Relaxed surfaces of SrAs2 (P21/c)

Miller indices refer to the conventional cell with roughly a = 6.3 Å, b = 12.3 Å, c = 7.8 Å, beta = 127.2°. A slab's termination, or an adsorbate's site, needn't be the most stable one. Unless it was free, the lattice is the bulk crystal's, which may come from another functional.

A (010) slab (24 As and 12 Sr atoms), relaxed in r2SCAN+rVV10:
36
Lattice="7.8326 0 0 -0.1471 10.1101 0 0 0 27.7618" pbc="T T F"
Sr 3.802 10.009 8.132
As 7.024 2.257 8.791
As 3.14 7.286 8.877
As 1.558 1.49 9.019
As 5.447 6.461 9.161
As 1.691 5.684 9.925
Sr 0.169 8.393 9.991
Sr 4.183 3.545 10.069
As 5.914 0.661 10.226
As 1.962 0.712 11.293
As 5.686 5.836 11.53
Sr 0.187 3.596 11.658
Sr 4.096 8.596 11.826
As 1.631 6.468 12.268
As 5.588 1.534 12.47
As 3.204 2.181 12.792
As 7.168 7.253 12.806
Sr 0.096 0.026 13.794
Sr 3.747 5.029 13.968
As 0.639 2.874 14.97
As 4.361 7.912 14.956
As 6.087 3.521 15.292
As 2.064 8.697 15.494
Sr 7.432 6.569 15.936
Sr 3.656 1.459 16.104
As 5.843 9.33 16.232
As 1.881 4.343 16.469
As 5.761 4.395 17.535
Sr 7.492 1.51 17.692
Sr 3.526 6.773 17.771
As 2.004 9.481 17.837
As 6.081 8.704 18.601
As 2.285 3.565 18.742
As 0.555 7.879 18.885
As 4.651 2.798 18.971
Sr 7.726 5.156 19.63

A (010) slab (12 As and 6 Sr atoms), relaxed in r2SCAN+rVV10 with the first 7 atoms held:
18
Lattice="6.3498 0 0 1.6098 6.2355 0 0 0 26.6566" pbc="T T F"
As 4.643 1.12 11.528
Sr 4.96 4.353 11.732
As 1.768 3.578 12.336
As 2.587 1.289 12.776
Sr 0 0 13.881
As 5.373 4.946 14.986
As 6.191 2.658 15.426
Sr 4.238 3.346 8.085
As 7.28 4.019 8.274
As 4.148 0.406 9.181
Sr 1.092 1.3 9.977
As 2.358 4.418 10.171
Sr 3.047 1.967 16.017
As 3.3 5.189 16.218
As 5.655 2.026 17.756
Sr 6.903 4.965 17.879
As 3.794 5.839 18.517
As 1.458 1.891 18.825

A (11-1) slab (24 As and 12 Sr atoms), relaxed in r2SCAN+rVV10:
36
Lattice="6.4399 0 0 -1.5873 13.8063 0 0 0 26.3589" pbc="T T F"
As 3.196 6.738 7.892
As -0.935 9.746 7.897
Sr -0.074 6.75 8.037
As 2.715 4.693 9.048
As 3.804 8.785 9.174
Sr 4.825 12.512 9.426
As 1.711 13.029 9.761
As 1.843 1.14 10.079
As 0.606 4.698 10.335
Sr 1.066 9.962 10.309
Sr 4.655 2.407 10.351
As 0.086 6.956 11.128
Sr 3.316 6.624 11.547
As 4.947 10.657 12.017
As 0.372 0.851 12.077
As 2.858 9.645 12.835
Sr 2.402 12.898 12.876
As 4.051 3.917 13.072
As -0.786 12.627 13.287
Sr 0.863 3.647 13.483
As 0.408 6.899 13.524
As 4.481 1.887 14.282
As 4.758 5.887 14.342
Sr -0.051 9.92 14.811
As 3.179 9.588 15.231
Sr 0.198 0.33 16.008
Sr 2.199 6.582 16.05
As 2.659 11.846 16.023
As 3.009 1.598 16.279
As 1.555 3.515 16.598
Sr 4.88 4.032 16.933
As -0.538 7.76 17.185
As 0.551 11.852 17.311
Sr 3.339 9.795 18.322
As 4.201 6.799 18.461
As 0.07 9.806 18.467

A (10-1) slab (48 As and 24 Sr atoms), relaxed in r2SCAN+rVV10 with the first 26 atoms held:
72
Lattice="6.4399 0 0 0 24.7236 0 0 0 27.6965" pbc="T T F"
As 3.706 5.076 11.666
As 3.706 17.438 11.666
As 6.258 8.533 11.916
As 6.258 20.895 11.916
As 0.93 2.353 12.707
As 0.93 14.714 12.707
As 1.695 4.636 13.03
As 3.482 11.257 12.957
As 1.695 16.998 13.03
As 3.482 23.618 12.957
Sr 4.16 2.149 13.208
Sr 4.16 14.51 13.208
Sr 5.601 6.181 13.848
Sr 5.601 18.543 13.848
Sr 0.602 10.213 14.488
Sr 0.602 22.575 14.488
As 1.28 1.105 14.74
As 3.067 7.726 14.666
As 1.28 13.467 14.74
As 3.067 20.088 14.666
As 3.832 10.009 14.99
As 3.832 22.371 14.99
As 4.944 3.828 15.781
As 4.944 16.19 15.781
As 1.056 7.286 16.031
As 1.056 19.648 16.031
As 0.846 20.64 7.852
As 1.501 7.973 8.301
As 6.292 1.368 8.5
As 6.197 13.614 8.51
Sr 3.396 19.04 8.529
Sr 5.452 22.984 8.534
Sr 5.52 10.447 8.596
As 2.36 10.075 8.763
As 2.532 22.091 8.848
As 3.692 3.809 9.601
As 3.41 16.13 9.598
As 6.152 7.356 9.788
As 6.32 19.509 9.836
As 4.417 13.886 10.024
As 4.601 1.572 10.095
Sr 0.429 4.119 10.056
Sr 0.171 16.329 10.179
Sr 1.79 0.013 10.566
Sr 1.688 12.447 10.672
Sr 2.995 8.319 11.423
As 5.559 10.865 11.684
Sr 3.014 20.813 11.661
As 5.582 23.207 11.671
As 5.62 1.516 16.025
Sr 1.748 3.911 16.036
As 5.643 13.859 16.012
Sr 1.767 16.404 16.273
Sr 3.074 12.277 17.024
Sr 2.972 24.711 17.131
Sr 4.591 8.395 17.517
Sr 4.333 20.605 17.64
As 0.16 23.152 17.601
As 0.344 10.837 17.673
As 4.882 5.215 17.86
As 5.05 17.368 17.908
As 1.352 8.594 18.098
As 1.07 20.915 18.095
As 2.229 2.633 18.848
As 2.402 14.649 18.933
Sr 5.681 14.276 19.101
Sr 5.75 1.739 19.162
Sr 1.366 5.684 19.167
As 5.004 11.11 19.186
As 4.91 23.355 19.196
As 3.261 16.751 19.396
As 3.916 4.084 19.844

A (001) slab (24 As and 12 Sr atoms), relaxed in r2SCAN+rVV10:
36
Lattice="6.3498 0 0 0 12.3618 0 0 0 27.3318" pbc="T T F"
As 0.088 8.022 7.821
As 3.914 11.042 8.004
Sr 0.768 10.952 8.309
As 4.299 8.647 8.357
Sr 2.186 6.103 9.049
As 0.289 1.311 9.416
As 4.955 4.811 9.947
Sr 3.556 1.924 10.089
As 0.719 3.591 10.057
As 3.951 10.751 10.43
Sr 5.577 7.774 11.168
As 1.733 10.036 11.219
As 2.363 7.709 11.75
Sr 6.254 0.001 12.253
As 4.111 4.76 12.281
As 4.584 2.529 13.168
Sr 1.057 3.945 13.179
As 2.715 0.993 13.369
As 1.265 7.174 13.963
As 5.745 8.71 14.164
Sr 2.923 10.126 14.153
Sr 4.075 6.182 15.079
As 6.219 10.941 15.051
As 1.617 1.528 15.582
As 2.247 3.855 16.113
Sr 4.753 1.593 16.163
As 0.029 4.57 16.902
Sr 0.424 8.104 17.243
As 3.261 9.772 17.275
As 5.375 10.992 17.385
As 3.691 7.492 17.916
Sr 1.794 12.284 18.283
As 6.031 2.466 18.975
Sr 3.211 4.772 19.023
As 0.065 4.861 19.328
As 3.892 1.841 19.51

A (10-2) slab (36 As and 18 Sr atoms), relaxed in r2SCAN+rVV10:
54
Lattice="10.1112 0 0 0 12.3618 0 0 0 27.0996" pbc="T T F"
As 3.682 8.673 7.797
As 8.737 9.87 7.797
As 7.478 8.007 8.113
As 2.422 10.536 8.113
As 6.967 1.447 8.968
As 1.911 4.734 8.968
Sr 0.787 7.665 9.189
Sr 5.842 10.878 9.189
Sr 4.712 6.24 9.457
Sr 9.768 12.303 9.457
Sr 3.47 2.3 10.216
Sr 8.526 3.881 10.216
As 7.794 6.996 10.308
As 2.738 11.547 10.308
As 6.538 1.576 11.36
As 1.483 4.605 11.36
As 0.582 2.282 11.605
As 5.638 3.899 11.605
As 3.23 7.846 11.61
As 8.285 10.696 11.61
As 9.159 8.458 11.655
As 4.103 10.085 11.655
As 2.03 1.134 13.123
As 7.085 5.047 13.123
Sr 6.296 8.253 13.082
Sr 1.241 10.29 13.082
Sr 4.885 0 13.55
Sr 9.94 6.181 13.55
Sr 8.529 2.072 14.017
Sr 3.473 4.109 14.017
As 2.684 7.315 13.977
As 7.74 11.228 13.977
As 5.666 2.277 15.445
As 0.61 3.904 15.445
As 1.484 1.665 15.49
As 6.54 4.515 15.49
As 4.131 8.463 15.495
As 9.187 10.079 15.495
As 8.287 7.757 15.739
As 3.231 10.786 15.739
As 7.031 0.815 16.792
As 1.976 5.366 16.792
Sr 1.243 8.481 16.884
Sr 6.299 10.062 16.884
Sr 0.001 0.059 17.642
Sr 5.057 6.122 17.642
Sr 3.927 1.484 17.91
Sr 8.982 4.697 17.91
As 7.858 7.628 18.132
As 2.802 10.915 18.132
As 7.347 1.826 18.986
As 2.292 4.355 18.986
As 1.032 2.492 19.303
As 6.088 3.689 19.303

A (12-1) slab (36 As and 18 Sr atoms), relaxed in r2SCAN+rVV10 with the first 18 atoms held:
54
Lattice="6.4399 0 0 -3.1745 17.4361 0 0 0 27.9161" pbc="T T F"
As 1.769 3.519 12.059
Sr -0.146 9.79 12.138
Sr 2.426 6.55 12.348
Sr 4.999 3.31 12.558
As 3.084 9.581 12.637
As 5.783 0.305 13.198
Sr -0.602 17.243 13.409
As 2.958 15.423 13.759
As -0.107 7.069 14.018
As 2.319 11.428 14.018
As 2.119 2.97 14.38
Sr -1.587 13.1 14.527
As 4.321 5.794 14.675
As 0.107 1.696 15.037
As 0.946 14.772 15.037
As 0.308 10.777 15.295
Sr 3.867 8.957 15.645
As 0.657 8.459 15.857
As 0.692 7.469 7.572
Sr 0.825 10.525 8.12
As 1.519 13.538 8.066
Sr -1.66 13.968 8.116
Sr 3.934 7.668 8.483
As 4.286 4.675 8.848
Sr 0.988 4.523 9.121
As 0.808 15.629 9.083
As 4.582 2.4 9.467
As -1.655 11.301 9.65
As 0.613 7.511 10.005
Sr 6.317 0.012 10.212
As 2.764 10.131 10.332
As 2.472 1.734 10.556
As 5.079 6.048 10.791
As -1.012 15.189 10.851
Sr 2.17 13.353 11.186
As -0.973 12.848 11.443
Sr 1.574 5.526 16.535
As 0.125 16.526 16.476
Sr 3.936 2.054 16.732
As 4.818 5.024 16.904
Sr 3.364 16.544 17.026
As -2.065 13.668 17.452
Sr 1.26 12.818 17.704
As 1.058 2.796 18.205
As 4.189 6.971 18.219
As -1.716 11.479 18.331
As 2.898 10.145 18.77
As 0.68 15.974 18.772
Sr 0.05 8.937 18.891
As 5.877 1.457 19.177
As -1.08 14.48 19.471
As 2.158 6.618 19.592
Sr 4.84 4.355 19.924
As 1.57 4.347 20.034

A (021) slab (36 As and 18 Sr atoms), relaxed in r2SCAN+rVV10 with the first 22 atoms held:
54
Lattice="6.3498 0 0 3.2195 17.5595 0 0 0 29.142" pbc="T T F"
Sr 0.98 3.716 12.09
Sr 4.61 12.955 12.545
As 3.821 9.541 12.663
As 7.801 13.931 12.662
As 4.643 2.451 13.201
As 6.567 6.703 13.581
As 7.296 11.855 13.82
As 6.982 15.866 13.961
Sr 0 0 14.084
As 2.587 1.694 14.207
As 2.273 5.704 14.348
As 3.003 10.856 14.586
As 4.926 15.108 14.966
As 1.768 3.629 15.505
As 5.748 8.019 15.505
Sr 4.96 4.604 15.622
Sr 8.589 13.843 16.078
Sr 5.59 10.994 16.279
Sr 2.59 8.145 16.479
Sr 6.219 17.384 16.935
As 6.191 0.8 17.052
As 5.431 13.969 17.052
As 6.04 9.353 8.051
Sr 3.142 16.857 8.231
As 6.192 15.959 8.387
Sr 2.899 8.584 8.523
As 5.462 2.145 9.394
As 5.775 7.345 9.386
As 5.522 11.26 9.545
As 4.616 14.56 9.609
Sr 7.742 13.51 9.656
As 1.401 6.436 10.288
As 3.349 10.864 10.582
As 0.623 0.915 10.768
As 4.108 3.401 11.045
Sr 3.521 0.043 11.108
As 3.329 16.109 11.297
Sr 4.025 6.43 11.816
Sr 6.991 9.394 11.776
As 6.254 6.721 17.587
As 8.802 16.213 17.904
As 7.833 11.4 18.406
As 5.331 2.654 18.512
Sr 1.83 4.203 18.464
As 4.145 6.313 18.738
As 3.762 10.253 18.817
As 4.046 14.835 18.992
As 3.331 1.747 19.593
Sr 7.102 14.389 19.735
As 5.847 11.525 19.876
Sr 6.732 8.655 19.971
Sr 0.386 0.371 20.223
As 3.616 8.239 20.194
As 6.832 17.429 20.993

A (021) slab (36 As and 18 Sr atoms), relaxed in r2SCAN+rVV10 with the first 22 atoms held:
54
Lattice="6.3498 0 0 3.2195 17.5595 0 0 0 29.142" pbc="T T F"
Sr 0.98 3.716 12.09
Sr 4.61 12.955 12.545
As 3.821 9.541 12.663
As 7.801 13.931 12.662
As 4.643 2.451 13.201
As 6.567 6.703 13.581
As 7.296 11.855 13.82
As 6.982 15.866 13.961
Sr 0 0 14.084
As 2.587 1.694 14.207
As 2.273 5.704 14.348
As 3.003 10.856 14.586
As 4.926 15.108 14.966
As 1.768 3.629 15.505
As 5.748 8.019 15.505
Sr 4.96 4.604 15.622
Sr 8.589 13.843 16.078
Sr 5.59 10.994 16.279
Sr 2.59 8.145 16.479
Sr 6.219 17.384 16.935
As 6.191 0.8 17.052
As 5.431 13.969 17.052
As 6.016 9.356 8.042
Sr 3.14 16.853 8.228
As 6.189 15.954 8.385
Sr 2.856 8.566 8.545
As 5.763 7.272 9.257
As 5.441 2.126 9.39
As 5.535 11.249 9.553
As 4.614 14.561 9.615
Sr 7.742 13.507 9.656
As 1.323 6.496 10.418
As 3.356 10.861 10.584
As 0.62 0.918 10.764
As 4.094 3.385 11.042
Sr 3.513 0.033 11.106
As 3.328 16.112 11.296
Sr 4.06 6.427 11.789
Sr 6.988 9.407 11.794
As 6.261 6.719 17.588
As 8.801 16.211 17.901
As 7.832 11.394 18.392
As 5.327 2.657 18.509
Sr 1.83 4.207 18.467
As 4.149 6.309 18.728
As 3.769 10.263 18.812
As 4.044 14.836 18.992
As 3.328 1.743 19.587
Sr 7.106 14.382 19.733
As 5.834 11.529 19.862
Sr 6.741 8.666 19.966
Sr 0.39 0.37 20.218
As 3.622 8.239 20.18
As 6.839 17.431 20.991
